Relaxed point defects in BaGeTeO6 (P-6c2)

Each is one defect in a periodic cell, named by the atoms that it adds and removes. Nearby atoms may have rearranged, and its site needn't be the most stable one. Unless it was free, the lattice is the bulk crystal's, which may come from another functional.

Te in place of one Ba atom (Ba7Ge8O48Te9, charge +2), loosely relaxed in r2SCAN:
72
Lattice="10.2184 0 0 5.1092 8.8494 0 0 0 11.6669" pbc="T T T"
Te 2.54 1.452 0.049
Ge 10.224 2.933 0.044
Te 5.1 5.913 0.046
Ge 7.645 7.372 0.043
Ge 12.782 7.382 0.045
Te 7.686 1.467 0.051
O 4.137 1.722 1.088
O 6.65 2.711 1.091
O 11.793 2.741 1.096
O 4.543 4.393 1.089
O 9.667 4.419 1.086
O 6.698 6.108 1.093
O 11.771 6.158 1.087
O 9.21 7.112 1.087
O 12.166 8.835 1.099
O 9.236 1.726 1.168
O 14.319 7.121 1.167
O 7.095 8.831 1.165
Ba 7.697 4.401 2.791
Ba 12.781 4.466 2.79
Ba 10.187 8.823 2.793
Te 10.22 0.011 3.56
O 1.655 0.058 4.57
O 9.362 1.433 4.605
O 4.332 7.406 4.605
O 4.084 1.738 4.661
O 6.681 2.671 4.675
O 11.763 2.781 4.703
O 9.65 4.398 4.742
O 4.578 4.46 4.669
O 6.756 6.132 4.718
O 11.817 6.158 4.744
O 12.167 8.799 4.711
O 9.216 7.136 4.754
Te 7.597 1.426 5.793
Te 2.543 1.559 5.772
Ge 5.108 2.953 5.772
Ge 10.284 3.012 5.838
Te 5.199 5.874 5.79
Te 10.235 5.889 5.829
Ge 7.712 7.26 5.87
Ge 12.682 7.402 5.854
O 8.679 2.687 6.708
O 13.785 6.183 6.705
O 8.207 8.84 6.687
O 6.055 1.7 6.867
O 11.19 1.701 6.855
O 3.549 2.753 6.857
O 5.718 4.397 6.867
O 10.837 4.423 6.925
O 8.669 6.097 6.946
O 6.123 7.148 6.883
O 11.192 7.15 6.936
O 13.357 8.84 6.879
Ba 0.001 0 8.881
Ba 5.059 0.014 8.87
Ba 7.672 4.367 8.872
Ba 2.598 4.452 8.867
O 6.128 1.729 10.573
O 11.194 1.705 10.616
O 3.548 2.669 10.574
O 8.686 2.696 10.612
O 5.649 4.431 10.571
O 10.79 4.399 10.571
O 8.633 6.149 10.57
O 13.752 6.167 10.609
O 6.096 7.148 10.616
O 11.228 7.145 10.574
O 8.209 8.821 10.609
O 13.365 8.836 10.62
Ge 5.109 2.941 11.648
Te 10.216 5.898 11.641

Te in place of one Ba atom (Ba7Ge8O48Te9, charge +3, atomic moments summing to 0.8 μB), loosely relaxed in r2SCAN:
72
Lattice="10.2184 0 0 5.1092 8.8494 0 0 0 11.6669" pbc="T T T"
Te 2.547 1.469 0.022
Te 7.677 1.469 0.038
Ge 10.231 2.945 0.027
Te 5.11 5.899 0.015
Ge 7.65 7.361 0.02
Ge 12.765 7.377 0.029
O 4.134 1.716 1.079
O 6.655 2.713 1.087
O 11.794 2.739 1.081
O 4.542 4.401 1.079
O 9.664 4.415 1.088
O 6.693 6.112 1.074
O 11.773 6.157 1.09
O 9.205 7.119 1.086
O 12.175 8.835 1.09
O 9.238 1.729 1.164
O 14.315 7.113 1.158
O 7.091 8.833 1.152
Ba 7.688 4.424 2.825
Ba 12.772 4.445 2.823
Ba 10.206 8.825 2.826
Te 10.219 0.008 3.616
O 1.664 0.051 4.599
O 9.361 1.433 4.628
O 4.322 7.4 4.629
O 4.083 1.738 4.669
O 6.683 2.668 4.679
O 11.758 2.769 4.711
O 9.652 4.395 4.744
O 4.58 4.459 4.674
O 6.746 6.143 4.722
O 11.816 6.159 4.745
O 12.177 8.799 4.718
O 9.211 7.138 4.752
Te 7.592 1.427 5.806
Te 2.549 1.564 5.789
Ge 5.111 2.953 5.776
Te 5.198 5.866 5.804
Te 10.232 5.892 5.828
Ge 10.284 3.015 5.851
Ge 7.71 7.268 5.872
Ge 12.682 7.397 5.862
O 8.68 2.684 6.72
O 13.785 6.18 6.718
O 8.208 8.843 6.702
O 6.052 1.703 6.877
O 11.195 1.709 6.87
O 3.556 2.756 6.869
O 5.72 4.392 6.877
O 10.829 4.427 6.931
O 8.668 6.106 6.946
O 6.122 7.145 6.889
O 11.192 7.145 6.94
O 13.351 8.837 6.889
Ba 0.003 0.002 8.828
Ba 5.045 0.007 8.824
Ba 7.69 4.357 8.827
Ba 2.595 4.469 8.824
O 6.123 1.718 10.572
O 11.186 1.696 10.609
O 3.553 2.684 10.564
O 8.683 2.696 10.617
O 5.664 4.42 10.561
O 10.791 4.403 10.566
O 8.635 6.145 10.564
O 13.751 6.163 10.611
O 11.222 7.148 10.573
O 6.09 7.16 10.606
O 8.214 8.825 10.61
O 13.384 8.833 10.623
Ge 5.11 2.941 11.641
Te 10.214 5.897 11.641

Te in place of one Ba atom (Ba7Ge8O48Te9, charge +1, atomic moments summing to 0.7 μB), loosely relaxed in r2SCAN:
72
Lattice="10.2184 0 0 5.1092 8.8494 0 0 0 11.6669" pbc="T T T"
Te 5.088 5.891 0.014
Ge 12.772 7.346 0.014
Te 7.687 1.426 0.066
Te 2.557 1.504 0.082
Ge 10.24 2.974 0.062
Ge 7.611 7.358 0.051
O 4.154 1.706 1.116
O 6.69 2.685 1.115
O 11.809 2.797 1.137
O 4.567 4.373 1.084
O 9.618 4.428 1.092
O 6.675 6.114 1.085
O 11.742 6.15 1.078
O 9.175 7.138 1.096
O 14.296 7.089 1.116
O 12.172 8.803 1.095
O 1.896 0.046 1.235
O 9.306 1.677 1.219
Ba 7.638 4.446 2.886
Ba 2.649 4.587 2.881
Ba 10.234 8.797 2.886
Te 10.534 0.588 3.075
O 1.782 0.119 4.525
O 9.378 1.624 4.561
O 4.141 1.69 4.69
O 6.706 2.652 4.682
O 11.822 2.844 4.702
O 4.578 4.355 4.723
O 9.607 4.426 4.742
O 6.683 6.107 4.748
O 11.746 6.136 4.732
O 4.098 7.083 4.709
O 9.158 7.137 4.743
O 12.192 8.778 4.701
Te 2.557 1.533 5.739
Te 7.671 1.391 5.751
Ge 5.154 2.916 5.811
Ge 10.264 3.006 5.78
Te 5.087 5.865 5.81
Te 10.2 5.916 5.838
Ge 7.62 7.281 5.833
Ge 12.782 7.324 5.8
O 8.696 2.661 6.745
O 8.16 8.821 6.724
O 11.203 1.728 6.822
O 13.419 8.804 6.844
O 6.129 1.668 6.873
O 3.583 2.671 6.891
O 5.716 4.386 6.898
O 10.779 4.424 6.922
O 8.632 6.142 6.949
O 13.724 6.076 6.894
O 6.065 7.145 6.89
O 11.208 7.169 6.901
Ba 0.01 0.017 8.773
Ba 5.031 0.011 8.768
Ba 7.691 4.339 8.776
Ba 2.562 4.393 8.776
O 6.136 1.699 10.594
O 3.572 2.679 10.599
O 5.696 4.412 10.575
O 10.77 4.415 10.582
O 13.732 6.112 10.578
O 8.605 6.158 10.572
O 6.069 7.174 10.619
O 11.199 7.16 10.573
O 13.396 8.82 10.626
O 11.205 1.727 10.659
O 8.695 2.678 10.683
O 8.19 8.833 10.698
Te 10.184 5.915 11.649
Ge 5.146 2.931 11.663

Ge in place of one O atom (Ba8Ge9O47Te8, charge +2), loosely relaxed in r2SCAN:
72
Lattice="10.2184 0 0 5.1092 8.8494 0 0 0 11.6669" pbc="T T T"
Te 4.991 5.857 0.032
Ge 9.983 0.004 0.081
Ge 5.089 2.988 0.066
Ge 7.667 7.344 0.059
Te 7.628 1.599 0.367
O 11.697 2.659 0.931
O 9.647 4.288 0.913
O 6.597 6.134 1.045
O 11.729 6.053 1.03
O 4.087 1.747 1.13
O 4.351 4.444 1.087
O 14.31 7.25 1.097
O 11.946 8.739 1.055
O 7.13 8.828 1.115
O 9.155 7.006 1.156
O 6.468 2.89 1.297
Ba 12.681 4.387 2.962
Ba 7.741 4.571 2.967
Ba 10.136 8.815 2.977
Ba 0.117 0.013 3.186
O 7.068 0.044 4.714
O 4.185 1.748 4.748
O 9.233 1.752 4.705
O 1.581 2.626 4.701
O 6.688 2.823 4.737
O 9.737 4.397 4.72
O 6.654 6.187 4.74
O 7.215 8.809 4.749
O 4.483 4.465 4.766
O 11.815 6.168 4.757
O 9.224 7.072 4.754
O 14.318 7.195 4.769
Te 2.628 1.457 5.838
Te 7.651 1.537 5.787
Ge 10.271 2.939 5.809
Ge 5.121 3.012 5.819
Te 5.095 5.939 5.844
Ge 12.74 7.424 5.825
Te 10.251 5.876 5.857
Ge 7.71 7.338 5.87
O 8.165 0.044 6.896
O 1.029 1.703 6.883
O 6.12 1.816 6.917
O 3.582 2.713 6.922
O 8.726 2.702 6.895
O 10.868 4.388 6.907
O 5.658 4.463 6.941
O 8.652 6.067 6.926
O 6.141 7.157 6.925
O 11.198 7.165 6.926
O 8.292 8.82 6.939
O 13.769 6.252 6.955
Ba 10.149 0.045 8.494
Ba 5.165 0.118 8.733
Ba 7.678 4.294 8.735
Ba 2.672 4.443 8.668
O 1.156 1.687 10.363
O 10.827 4.542 10.373
O 3.647 2.67 10.546
O 8.85 2.578 10.572
O 5.661 4.481 10.596
O 8.513 6.102 10.593
O 11.079 7.186 10.564
O 8.32 8.755 10.634
O 6.224 1.812 10.742
O 13.641 6.11 10.655
O 13.472 8.735 10.688
O 5.86 7.431 10.754
Ge 10.4 3.055 11.319
Te 2.638 1.441 11.618
Te 10.143 5.88 11.62
Ge 12.585 7.366 11.656

Ge in place of one O atom (Ba8Ge9O47Te8, charge +4), loosely relaxed in r2SCAN:
72
Lattice="10.2184 0 0 5.1092 8.8494 0 0 0 11.6669" pbc="T T T"
Te 10.183 6.018 0.015
O 1.868 -0.001 0.982
O 4.097 1.699 1.038
O 6.603 2.606 1.041
O 6.653 6.193 0.99
O 4.117 7.076 0.999
O 11.717 2.699 1.112
O 4.619 4.422 1.054
O 9.661 4.457 1.065
O 11.776 6.187 1.09
O 9.151 7.217 1.069
O 7.319 0.01 1.169
Ba 7.34 4.509 2.816
Ba 2.75 4.555 2.854
Ba 5.18 8.453 2.893
Ba 10.237 8.842 2.884
Ge 10.109 2.839 3.53
O 4.12 1.756 4.628
O 4.688 4.372 4.636
O 6.606 6.256 4.622
O 9.173 7.072 4.642
O 1.956 0.054 4.673
O 6.772 2.638 4.724
O 11.643 2.798 4.729
O 11.718 6.004 4.713
O 14.23 6.979 4.659
O 12.224 8.757 4.697
O 9.518 4.212 4.77
O 9.375 1.62 4.873
Ge 7.624 7.388 5.745
Te 2.608 1.474 5.764
Ge 5.164 2.929 5.759
Te 5.11 5.863 5.798
Te 10.151 5.889 5.786
Ge 12.74 7.265 5.789
Te 7.616 1.347 5.855
Ge 10.178 2.89 6.179
O 3.565 2.762 6.791
O 5.75 4.387 6.85
O 8.56 6.11 6.818
O 11.175 7.099 6.849
O 6.078 7.155 6.839
O 8.271 8.822 6.805
O 6.024 1.633 6.858
O 3.524 6.054 6.862
O 13.341 8.72 6.886
O 1.106 1.73 6.98
O 10.662 4.442 6.988
O 8.613 2.539 7.055
Ba 2.586 4.392 8.682
Ba 7.667 4.458 8.746
Ba 10.145 8.747 8.672
Ba 5.117 8.809 8.713
O 5.985 1.714 10.45
O 6.108 7.098 10.449
O 3.078 0.023 10.501
O 11.185 1.821 10.531
O 5.675 4.361 10.508
O 10.802 4.573 10.507
O 13.729 6.112 10.504
O 8.651 6.196 10.539
O 13.304 8.825 10.515
O 3.477 2.779 10.587
O 11.193 7.28 10.644
O 8.74 2.6 11.003
Te 7.441 1.369 11.546
Te 5.12 5.878 11.538
Te 2.526 1.466 11.623
Ge 5.023 2.962 11.622
Ge 10.408 3.166 11.565
Ge 12.799 7.309 11.625
Ge 7.626 7.408 11.577

Ge in place of one O atom (Ba8Ge9O47Te8, charge +6), loosely relaxed in r2SCAN:
72
Lattice="10.2184 0 0 5.1092 8.8494 0 0 0 11.6669" pbc="T T T"
Te 10.334 6.049 0.071
Ge 10.307 2.939 0.529
O 4.366 4.449 0.821
O 6.618 5.977 0.861
O 4.21 7.15 0.859
O 7.143 8.621 0.946
O 6.403 2.648 1.044
O 3.94 1.783 1.055
O 9.154 7.026 1.137
O 7.293 0.04 1.17
O 11.862 6.334 1.152
O 9.75 4.116 1.934
O 10.951 2.041 1.996
Ba 5.09 0.028 2.894
Ba 7.241 4.543 2.899
Ba 2.869 4.698 2.914
Ba 5.249 8.42 2.878
Ge 10.251 3.044 3.366
O 9.385 1.815 4.479
O 4.124 1.821 4.598
O 6.719 2.66 4.616
O 11.668 2.951 4.593
O 9.551 4.317 4.645
O 4.747 4.432 4.629
O 14.241 6.97 4.627
O 9.17 7.181 4.649
O 12.253 8.783 4.584
O 1.967 0.114 4.66
O 11.713 6.089 4.658
O 6.621 6.328 4.657
Te 7.632 1.4 5.69
Te 2.62 1.532 5.725
Ge 5.169 2.976 5.739
Te 10.162 5.983 5.744
Ge 12.77 7.31 5.732
Te 5.127 5.914 5.826
Ge 7.63 7.462 5.769
Ge 10.198 3.002 5.987
O 13.433 8.809 6.733
O 3.146 0.061 6.819
O 6.084 1.677 6.774
O 1.056 1.804 6.832
O 8.638 2.605 6.82
O 3.556 2.831 6.759
O 8.591 6.181 6.817
O 11.22 7.168 6.804
O 5.75 4.416 6.852
O 10.662 4.503 6.906
O 13.746 6.115 6.865
O 6.09 7.202 6.872
Ba 7.658 4.431 8.641
Ba 10.242 8.821 8.561
Ba 12.749 4.424 8.658
Ba 15.316 8.847 8.656
O 5.541 4.324 10.335
O 6.21 6.994 10.321
O 5.956 1.726 10.445
O 3.443 2.523 10.413
O 13.722 6.254 10.357
O 8.303 8.604 10.418
O 8.155 0.115 10.504
O 8.791 5.912 10.622
O 11.24 7.207 10.581
O 11.156 1.742 11.031
O 10.951 4.331 11.215
O 8.729 2.692 11.346
Te 5.078 5.864 11.38
Te 2.659 1.169 11.507
Ge 4.924 2.985 11.509
Ge 7.661 7.141 11.532
Te 7.366 1.441 11.616
Ge 12.872 7.424 11.572

Ge in place of one O atom (Ba8Ge9O47Te8, charge -2), loosely relaxed in r2SCAN:
72
Lattice="10.2184 0 0 5.1092 8.8494 0 0 0 11.6669" pbc="T T T"
Te 7.682 1.451 0.041
O 1.832 2.993 0.845
O 11.88 8.748 0.905
O 1.939 0.134 0.97
O 4.171 1.727 1.001
O 4.481 4.494 1.036
O 11.745 6.127 1.004
O 14.22 7.195 1.011
O 9.146 7.299 1.018
O 6.557 2.811 1.1
O 9.531 4.591 1.101
O 6.591 6.296 1.082
Ge 9.414 1.848 1.885
Ba 5.122 0.031 2.872
Ba 12.74 4.433 2.868
Ba 7.597 4.463 2.865
Ba 5.512 8.139 2.943
O 4.181 1.701 4.781
O 1.618 2.714 4.799
O 6.737 2.681 4.755
O 9.62 4.327 4.75
O 4.565 4.395 4.789
O 11.772 6.076 4.775
O 6.652 6.163 4.815
O 9.198 7.094 4.764
O 14.279 7.073 4.832
O 7.155 8.836 4.818
O 12.157 8.774 4.792
O 9.356 1.505 4.873
Te 7.706 1.402 5.838
Ge 5.176 2.932 5.848
Ge 10.243 2.872 5.841
Te 10.18 5.828 5.837
Te 2.618 1.475 5.893
Te 5.096 5.871 5.936
Ge 12.723 7.308 5.891
Ge 7.67 7.363 5.918
O 6.131 1.699 6.923
O 8.688 2.652 6.938
O 10.769 4.36 6.93
O 8.609 6.075 6.936
O 11.164 7.073 6.945
O 1.052 1.714 6.978
O 3.621 2.715 6.96
O 5.747 4.386 6.96
O 13.719 6.065 6.992
O 6.081 7.165 6.985
O 8.306 8.82 6.971
O 13.29 8.761 6.978
Ba 5.204 0.065 8.804
Ba 10.122 0.122 8.813
Ba 7.72 4.345 8.824
Ba 12.661 4.367 8.812
O 1.143 1.865 10.38
O 8.734 2.55 10.386
O 3.716 2.731 10.442
O 3.145 0.046 10.488
O 6.173 1.822 10.548
O 10.607 4.451 10.509
O 13.695 6.124 10.509
O 8.517 6.214 10.547
O 11.135 7.058 10.455
O 13.199 8.768 10.467
O 5.729 4.52 10.567
O 6.019 7.259 10.555
Te 2.627 1.581 11.551
Ge 10.22 2.942 11.575
Ge 5.157 3.017 11.632
Te 5.039 5.97 11.609
Te 10.109 5.952 11.64
Ge 12.658 7.372 11.574
Ge 7.608 7.49 11.593

Ge in place of one O atom (Ba8Ge9O47Te8, charge +3, atomic moments summing to 0.8 μB), loosely relaxed in r2SCAN:
72
Lattice="10.2184 0 0 5.1092 8.8494 0 0 0 11.6669" pbc="T T T"
Ge 5.135 2.912 0.001
Te 7.672 1.395 0.08
O 1.855 0.031 0.957
O 11.698 2.727 0.998
O 9.601 4.395 0.964
O 6.597 6.231 1.028
O 4.077 1.711 1.074
O 4.603 4.392 1.056
O 11.718 6.105 1.059
O 14.263 7.014 1.052
O 9.111 7.163 1.071
O 6.616 2.655 1.175
O 12.221 8.727 1.165
Ba 2.737 4.555 2.814
Ba 7.401 4.562 2.806
Ba 5.185 8.432 2.856
Ba 10.193 8.829 2.864
Ge 10.135 2.832 3.505
O 4.127 1.761 4.639
O 6.59 6.257 4.646
O 9.16 7.054 4.649
O 1.961 0.039 4.685
O 6.766 2.688 4.723
O 11.662 2.781 4.727
O 4.64 4.401 4.66
O 11.726 6.025 4.729
O 14.228 7.029 4.689
O 12.196 8.785 4.701
O 9.37 1.625 4.832
O 9.555 4.211 4.76
Te 7.615 1.383 5.833
Te 2.619 1.456 5.777
Ge 5.152 2.955 5.759
Te 5.089 5.889 5.82
Te 10.156 5.897 5.803
Ge 12.723 7.299 5.803
Ge 7.623 7.378 5.771
Ge 10.204 2.897 6.155
O 3.562 2.754 6.802
O 8.553 6.08 6.821
O 8.303 8.811 6.817
O 6.038 1.679 6.859
O 5.718 4.406 6.869
O 13.722 6.089 6.887
O 11.151 7.135 6.859
O 6.073 7.17 6.863
O 13.323 8.759 6.887
O 1.099 1.711 6.968
O 8.628 2.568 7.014
O 10.701 4.443 6.977
Ba 2.621 4.371 8.714
Ba 5.111 0.009 8.752
Ba 7.652 4.416 8.773
Ba 15.278 8.825 8.756
O 1.069 1.842 10.408
O 10.804 4.596 10.426
O 3.617 2.707 10.547
O 5.704 4.37 10.544
O 13.693 6.081 10.529
O 8.591 6.177 10.531
O 6.056 7.11 10.479
O 8.212 8.842 10.509
O 6.162 1.691 10.62
O 11.15 7.242 10.615
O 13.346 8.771 10.596
O 8.784 2.661 10.674
Ge 10.382 3.146 11.412
Te 2.564 1.481 11.588
Te 5.074 5.864 11.563
Te 10.142 5.983 11.642
Ge 12.734 7.315 11.643
Ge 7.591 7.405 11.579

Ge in place of one O atom (Ba8Ge9O47Te8, charge +1, atomic moments summing to 0.9 μB), loosely relaxed in r2SCAN:
72
Lattice="10.2184 0 0 5.1092 8.8494 0 0 0 11.6669" pbc="T T T"
Ge 12.602 7.329 0.007
Ge 5.116 2.935 0.057
Ge 7.646 7.407 0.087
Ge 15.102 8.818 0.111
Te 7.649 1.54 0.383
O 11.687 2.718 0.937
O 9.602 4.297 0.904
O 4.388 4.422 1.035
O 11.693 6.03 1.043
O 6.619 6.227 1.09
O 14.267 7.24 1.063
O 11.961 8.703 1.094
O 2.064 0.053 1.19
O 4.075 1.792 1.172
O 9.155 7.027 1.179
O 6.485 2.845 1.305
Ba 12.733 4.399 2.916
Ba 7.707 4.592 2.917
Ba 10.125 8.823 2.948
Ba 5.215 8.796 3.159
O 7.074 0.019 4.702
O 4.184 1.747 4.741
O 9.254 1.725 4.702
O 1.59 2.666 4.703
O 6.703 2.8 4.723
O 9.695 4.402 4.722
O 4.513 4.453 4.759
O 11.801 6.147 4.753
O 6.655 6.197 4.751
O 9.215 7.095 4.759
O 14.309 7.16 4.77
O 7.192 8.827 4.757
Te 2.626 1.476 5.83
Te 7.662 1.51 5.773
Ge 10.263 2.945 5.795
Ge 5.142 2.999 5.812
Te 10.231 5.881 5.849
Ge 12.736 7.397 5.824
Te 5.099 5.926 5.857
Ge 7.695 7.358 5.877
O 8.18 0.018 6.882
O 1.036 1.73 6.882
O 6.124 1.781 6.897
O 3.599 2.721 6.911
O 8.72 2.684 6.886
O 5.695 4.449 6.931
O 10.838 4.394 6.905
O 8.641 6.089 6.929
O 13.756 6.203 6.948
O 6.12 7.17 6.932
O 11.192 7.163 6.919
O 8.283 8.839 6.941
Ba 10.147 0.105 8.528
Ba 2.635 4.395 8.695
Ba 5.158 0.116 8.771
Ba 7.726 4.298 8.76
O 1.174 1.758 10.363
O 10.766 4.565 10.362
O 3.655 2.647 10.549
O 5.696 4.258 10.509
O 8.843 2.566 10.562
O 8.487 6.15 10.604
O 13.511 6.069 10.61
O 11.052 7.213 10.602
O 5.998 7.721 10.72
O 13.481 8.729 10.699
O 8.402 8.812 10.713
O 6.222 1.686 10.785
Ge 10.378 3.068 11.32
Te 2.632 1.478 11.65
Te 5.016 5.796 11.568
Te 10.109 5.902 11.629

Ge in place of one O atom (Ba8Ge9O47Te8, charge +5, atomic moments summing to 0.8 μB), loosely relaxed in r2SCAN:
72
Lattice="10.2184 0 0 5.1092 8.8494 0 0 0 11.6669" pbc="T T T"
Ge 10.328 3.092 0.02
Te 2.515 1.405 0.069
Te 10.19 5.972 0.064
O 6.562 2.599 1.037
O 4.606 4.452 1.049
O 6.637 6.159 0.982
O 4.11 7.101 0.967
O 4.059 1.74 1.133
O 11.786 6.167 1.104
O 9.155 7.159 1.111
O 7.024 8.773 1.077
O 12.391 8.844 1.138
O 9.638 4.388 1.211
O 11.508 2.561 1.374
Ba 7.29 4.5 2.828
Ba 2.844 4.665 2.878
Ba 5.154 8.469 2.895
Ba 10.242 8.832 2.879
Ge 10.278 2.982 3.415
O 4.144 1.734 4.64
O 9.402 1.738 4.607
O 11.701 2.845 4.611
O 9.597 4.289 4.613
O 12.285 8.765 4.622
O 1.954 0.043 4.673
O 6.737 2.644 4.677
O 4.7 4.367 4.672
O 11.742 6.078 4.677
O 6.636 6.228 4.669
O 4.057 6.951 4.653
O 9.182 7.134 4.66
Te 7.629 1.373 5.761
Te 2.63 1.45 5.751
Ge 5.165 2.918 5.777
Te 5.133 5.851 5.837
Te 10.194 5.962 5.763
Ge 12.794 7.292 5.764
Ge 7.629 7.382 5.767
Ge 10.208 2.943 6.026
O 6.071 1.614 6.827
O 3.557 2.745 6.797
O 8.611 6.109 6.818
O 11.227 7.154 6.831
O 8.248 8.823 6.833
O 13.447 8.78 6.782
O 1.068 1.748 6.86
O 8.639 2.603 6.873
O 5.74 4.362 6.889
O 10.712 4.461 6.879
O 3.535 6.081 6.875
O 6.103 7.135 6.882
Ba 2.573 4.397 8.698
Ba 7.662 4.435 8.738
Ba 10.142 8.733 8.68
Ba 5.126 8.827 8.714
O 6.13 7.103 10.443
O 5.887 1.713 10.467
O 5.611 4.352 10.482
O 13.725 6.137 10.475
O 13.217 8.836 10.46
O 3.101 0.008 10.58
O 10.804 4.477 10.639
O 8.654 6.117 10.59
O 11.165 7.209 10.643
O 11.137 1.739 10.718
O 3.356 2.797 10.71
O 8.692 2.592 11.014
Te 7.372 1.362 11.527
Te 5.112 5.891 11.513
Ge 4.973 2.982 11.645
Ge 12.781 7.31 11.601
Ge 7.637 7.357 11.606

Ge in place of one O atom (Ba8Ge9O47Te8, charge -1, atomic moments summing to 0.5 μB), loosely relaxed in r2SCAN:
72
Lattice="10.2184 0 0 5.1092 8.8494 0 0 0 11.6669" pbc="T T T"
Te 7.666 1.412 0.002
O 1.834 2.994 0.85
O 11.898 8.738 0.926
O 1.936 0.163 0.992
O 4.207 1.741 1.022
O 11.701 6.101 1.031
O 14.197 7.177 1.042
O 6.641 2.806 1.076
O 4.527 4.483 1.073
O 9.493 4.54 1.077
O 6.574 6.329 1.129
O 9.135 7.268 1.055
Ge 9.447 1.89 1.807
Ba 5.122 0.022 2.899
Ba 12.758 4.428 2.889
Ba 7.572 4.487 2.903
Ba 5.456 8.209 2.992
O 6.735 2.678 4.742
O 9.613 4.33 4.738
O 9.342 1.52 4.833
O 4.18 1.708 4.774
O 1.613 2.714 4.782
O 4.577 4.398 4.778
O 11.766 6.079 4.773
O 6.629 6.2 4.778
O 9.191 7.089 4.754
O 14.267 7.066 4.825
O 7.162 8.842 4.803
O 12.16 8.773 4.783
Te 7.706 1.402 5.828
Ge 5.179 2.932 5.84
Ge 10.24 2.873 5.826
Te 10.175 5.827 5.829
Te 2.616 1.481 5.879
Te 5.092 5.876 5.923
Ge 12.716 7.31 5.889
Ge 7.669 7.372 5.905
O 6.134 1.704 6.915
O 8.693 2.646 6.924
O 3.62 2.721 6.947
O 5.754 4.396 6.943
O 10.761 4.36 6.918
O 8.597 6.074 6.92
O 11.157 7.073 6.939
O 1.048 1.715 6.962
O 3.503 6.069 6.988
O 6.083 7.161 6.972
O 8.297 8.825 6.962
O 13.296 8.762 6.968
Ba 5.191 0.055 8.781
Ba 10.139 0.109 8.786
Ba 7.719 4.341 8.804
Ba 12.672 4.362 8.79
O 1.174 1.856 10.374
O 8.743 2.522 10.38
O 3.167 0.04 10.53
O 6.163 1.811 10.54
O 3.73 2.751 10.461
O 10.609 4.473 10.493
O 11.104 7.068 10.491
O 13.215 8.733 10.481
O 5.751 4.532 10.594
O 13.683 6.091 10.555
O 8.49 6.199 10.582
O 6.007 7.27 10.591
Ge 10.263 2.946 11.502
Te 2.66 1.593 11.568
Ge 5.187 3.023 11.644
Te 5.041 5.971 11.639
Ge 12.635 7.34 11.598
Ge 7.596 7.498 11.626
Te 10.081 5.941 11.655

Ge in place of one Ba atom (Ba7Ge9O48Te8, charge +2), loosely relaxed in r2SCAN:
72
Lattice="10.2184 0 0 5.1092 8.8494 0 0 0 11.6669" pbc="T T T"
Te 2.544 1.454 0.035
Te 7.691 1.469 0.036
Ge 10.231 2.928 0.031
Te 5.107 5.919 0.035
Ge 7.648 7.373 0.031
Ge 12.788 7.388 0.033
O 4.145 1.728 1.072
O 9.241 1.73 1.138
O 6.655 2.719 1.073
O 11.807 2.756 1.068
O 4.543 4.396 1.073
O 9.673 4.42 1.073
O 6.712 6.094 1.067
O 11.777 6.158 1.073
O 9.219 7.11 1.072
O 14.322 7.127 1.139
O 7.11 8.831 1.14
O 12.151 8.839 1.07
Ba 7.702 4.401 2.775
Ba 12.777 4.462 2.775
Ba 10.185 8.828 2.774
Ge 5.108 8.844 4.149
O 1.7 0.034 4.575
O 9.334 1.451 4.571
O 4.289 7.351 4.573
O 4.088 1.732 4.675
O 6.675 2.673 4.676
O 11.768 2.795 4.725
O 4.569 4.44 4.676
O 9.644 4.403 4.749
O 6.756 6.108 4.722
O 11.802 6.148 4.747
O 9.211 7.144 4.746
O 12.132 8.792 4.722
Te 7.578 1.419 5.79
Te 2.553 1.579 5.792
Ge 5.11 2.948 5.779
Te 5.202 5.847 5.792
Te 10.22 5.9 5.831
Ge 10.293 3.04 5.859
Ge 7.703 7.268 5.852
Ge 12.663 7.391 5.853
O 8.678 2.678 6.692
O 13.78 6.172 6.693
O 8.2 8.844 6.692
O 6.055 1.699 6.877
O 11.183 1.701 6.857
O 3.557 2.758 6.879
O 5.722 4.389 6.879
O 10.822 4.441 6.945
O 8.653 6.109 6.941
O 6.1 7.165 6.853
O 11.183 7.154 6.94
O 13.378 8.831 6.852
Ba 5.068 0.017 8.879
Ba 7.674 4.375 8.879
Ba 2.596 4.453 8.88
Ba 5.111 8.847 8.891
O 6.137 1.741 10.557
O 11.202 1.709 10.595
O 3.557 2.664 10.557
O 8.694 2.693 10.588
O 5.644 4.436 10.555
O 10.787 4.397 10.556
O 8.643 6.157 10.556
O 13.763 6.177 10.589
O 6.106 7.143 10.595
O 11.238 7.136 10.558
O 8.211 8.822 10.588
O 13.357 8.839 10.596
Ge 5.114 2.947 11.631
Te 10.223 5.896 11.628
